Relaxed surfaces of CuSi64 (R-3m)

Miller indices refer to the conventional cell with roughly a = 15.5 Å, c = 19.0 Å. A slab's termination, or an adsorbate's site, needn't be the most stable one. Unless it was free, the lattice is the bulk crystal's, which may come from another functional.

A (10-11) slab with Si32 beyond the crystal's formula (CuSi96), relaxed in r2SCAN:
97
Lattice="10.9072 0 0 0.0003 10.9072 0 0 0 29.1629" pbc="T T F"
Si 2.925 2.925 6.961
Si 9.242 3.827 7.004
Si 3.827 9.242 7.004
Si 6.508 6.508 7.087
Si 8.07 8.07 7.644
Si 1.362 1.362 7.687
Si 10.865 5.34 7.659
Si 5.341 10.864 7.659
Si 4.609 2.04 8.385
Si 10.226 2.193 8.426
Si 2.04 4.609 8.385
Si 7.601 4.855 8.408
Si 10.16 7.412 8.433
Si 4.855 7.601 8.408
Si 2.194 10.226 8.426
Si 7.413 10.16 8.433
Si 6.127 3.412 9.621
Si 3.412 6.127 9.621
Si 8.858 0.685 9.664
Si 0.685 8.858 9.664
Si 3.421 0.687 9.941
Si 0.687 3.421 9.941
Si 8.837 6.11 9.962
Si 6.11 8.837 9.962
Si 7.445 2.019 11.038
Si 4.78 4.78 11.043
Si 2.019 7.445 11.038
Si 10.222 10.222 11.05
Si 2.116 2.116 11.264
Si 10.229 4.772 11.282
Si 7.524 7.524 11.292
Si 4.772 10.229 11.282
Si 0.686 0.686 12.423
Si 8.767 3.381 12.46
Si 6.108 6.107 12.501
Si 3.382 8.767 12.46
Si 6.151 0.716 12.562
Si 3.482 3.481 12.574
Si 0.717 6.151 12.562
Si 8.917 8.917 12.575
Si 10.168 2.104 13.833
Si 2.105 10.168 13.833
Si 4.809 2.081 13.942
Si 7.46 4.746 13.859
Si 2.081 4.809 13.942
Si 4.747 7.46 13.859
Si 10.252 7.503 13.934
Si 7.503 10.252 13.934
Cu 0 0 14.581
Si 3.405 0.656 15.229
Si 0.656 3.405 15.229
Si 8.827 6.099 15.221
Si 6.099 8.827 15.221
Si 8.803 0.74 15.33
Si 6.161 3.448 15.304
Si 3.448 6.161 15.304
Si 0.74 8.803 15.33
Si 1.991 1.991 16.588
Si 10.191 4.756 16.601
Si 7.426 7.426 16.589
Si 4.757 10.191 16.601
Si 7.526 2.141 16.703
Si 4.8 4.8 16.662
Si 2.141 7.526 16.703
Si 10.222 10.222 16.74
Si 6.136 0.678 17.881
Si 3.384 3.384 17.871
Si 0.679 6.136 17.881
Si 8.792 8.792 17.899
Si 0.686 0.686 18.113
Si 8.889 3.463 18.125
Si 6.128 6.128 18.12
Si 3.463 8.889 18.125
Si 4.798 2.071 19.201
Si 2.071 4.798 19.201
Si 10.221 7.487 19.222
Si 7.487 10.221 19.222
Si 10.223 2.05 19.499
Si 7.496 4.781 19.542
Si 4.781 7.496 19.542
Si 2.05 10.223 19.499
Si 3.495 0.748 20.73
Si 8.714 0.681 20.737
Si 0.748 3.495 20.73
Si 0.682 8.714 20.737
Si 6.053 3.307 20.755
Si 3.307 6.053 20.755
Si 8.868 6.299 20.778
Si 6.299 8.868 20.778
Si 5.567 0.043 21.504
Si 2.838 2.838 21.519
Si 0.043 5.567 21.504
Si 9.546 9.546 21.475
Si 4.4 4.4 22.076
Si 7.081 1.666 22.159
Si 1.666 7.081 22.159
Si 7.983 7.982 22.202

A (10-11) slab with Si64 beyond the crystal's formula (CuSi128), relaxed in r2SCAN:
129
Lattice="10.9072 0 0 0.0003 10.9072 0 0 0 34.6004" pbc="T T F"
Si 5.687 3.014 7
Si 3.014 5.687 7
Si 9.259 6.588 7.006
Si 6.588 9.259 7.006
Si 4.179 1.394 7.66
Si 1.395 4.179 7.66
Si 10.881 8.096 7.657
Si 8.097 10.881 7.657
Si 7.344 2.052 8.394
Si 4.678 4.678 8.383
Si 10.225 4.933 8.399
Si 2.052 7.344 8.394
Si 7.593 7.593 8.389
Si 4.933 10.225 8.399
Si 2.116 2.116 8.458
Si 10.157 10.157 8.457
Si 8.857 3.418 9.64
Si 6.134 6.134 9.601
Si 3.418 8.857 9.64
Si 0.682 0.682 9.697
Si 6.141 0.686 9.931
Si 0.687 6.141 9.931
Si 3.447 3.447 9.951
Si 8.827 8.827 9.952
Si 7.487 4.785 11.04
Si 4.785 7.486 11.04
Si 10.212 2.059 11.056
Si 2.059 10.212 11.056
Si 4.786 2.056 11.269
Si 2.056 4.786 11.269
Si 10.222 7.492 11.27
Si 7.492 10.221 11.27
Si 3.391 0.643 12.508
Si 8.886 0.722 12.516
Si 0.643 3.39 12.508
Si 6.172 3.459 12.525
Si 8.816 6.102 12.518
Si 3.459 6.172 12.525
Si 6.102 8.816 12.518
Si 0.722 8.886 12.516
Si 2.071 2.071 13.846
Si 7.505 2.061 13.879
Si 10.192 4.749 13.871
Si 4.814 4.814 13.898
Si 2.061 7.505 13.879
Si 7.48 7.48 13.887
Si 4.749 10.192 13.871
Si 10.251 10.251 13.865
Si 0.722 0.722 15.191
Si 6.119 0.672 15.212
Si 3.426 3.426 15.228
Si 8.825 3.429 15.247
Si 0.672 6.119 15.212
Si 3.429 8.825 15.247
Si 8.869 8.869 15.222
Si 6.151 6.151 15.291
Si 4.772 2.039 16.593
Si 10.213 2.138 16.614
Si 2.039 4.772 16.593
Si 7.503 4.783 16.645
Si 4.783 7.503 16.645
Si 10.213 7.472 16.588
Si 2.138 10.213 16.614
Si 7.473 10.213 16.588
Cu 0.001 0.001 17.3
Si 3.436 0.695 18.013
Si 8.771 0.696 17.986
Si 0.695 3.436 18.013
Si 6.126 3.405 17.956
Si 3.405 6.126 17.956
Si 8.869 6.136 18.008
Si 0.696 8.771 17.986
Si 6.136 8.869 18.008
Si 4.757 4.757 19.309
Si 2.04 2.04 19.379
Si 7.48 2.083 19.353
Si 10.237 4.79 19.389
Si 2.084 7.48 19.353
Si 7.482 7.482 19.373
Si 4.79 10.237 19.389
Si 10.187 10.187 19.41
Si 0.657 0.657 20.736
Si 6.16 0.716 20.729
Si 3.429 3.429 20.713
Si 8.848 3.404 20.722
Si 6.095 6.095 20.702
Si 0.716 6.16 20.729
Si 3.404 8.848 20.722
Si 8.837 8.837 20.754
Si 10.187 2.022 22.085
Si 4.807 2.092 22.083
Si 7.45 4.736 22.075
Si 2.092 4.807 22.083
Si 4.736 7.45 22.075
Si 10.266 7.518 22.093
Si 2.022 10.187 22.085
Si 7.518 10.265 22.093
Si 3.416 0.687 23.33
Si 0.687 3.416 23.33
Si 8.852 6.123 23.331
Si 6.123 8.852 23.331
Si 8.849 0.696 23.544
Si 0.696 8.849 23.544
Si 6.123 3.422 23.56
Si 3.422 6.123 23.56
Si 2.082 2.082 24.649
Si 7.461 7.461 24.649
Si 10.222 4.768 24.669
Si 4.768 10.222 24.669
Si 10.227 10.226 24.904
Si 7.49 2.051 24.96
Si 4.774 4.774 24.999
Si 2.051 7.49 24.96
Si 0.751 0.751 26.144
Si 8.793 8.792 26.143
Si 5.975 0.683 26.202
Si 3.316 3.315 26.212
Si 8.857 3.564 26.206
Si 0.684 5.975 26.202
Si 6.231 6.23 26.218
Si 3.564 8.857 26.206
Si 2.812 0.027 26.944
Si 0.027 2.812 26.944
Si 9.514 6.729 26.94
Si 6.73 9.514 26.94
Si 4.321 1.65 27.595
Si 1.65 4.321 27.595
Si 7.894 5.221 27.6
Si 5.221 7.894 27.6
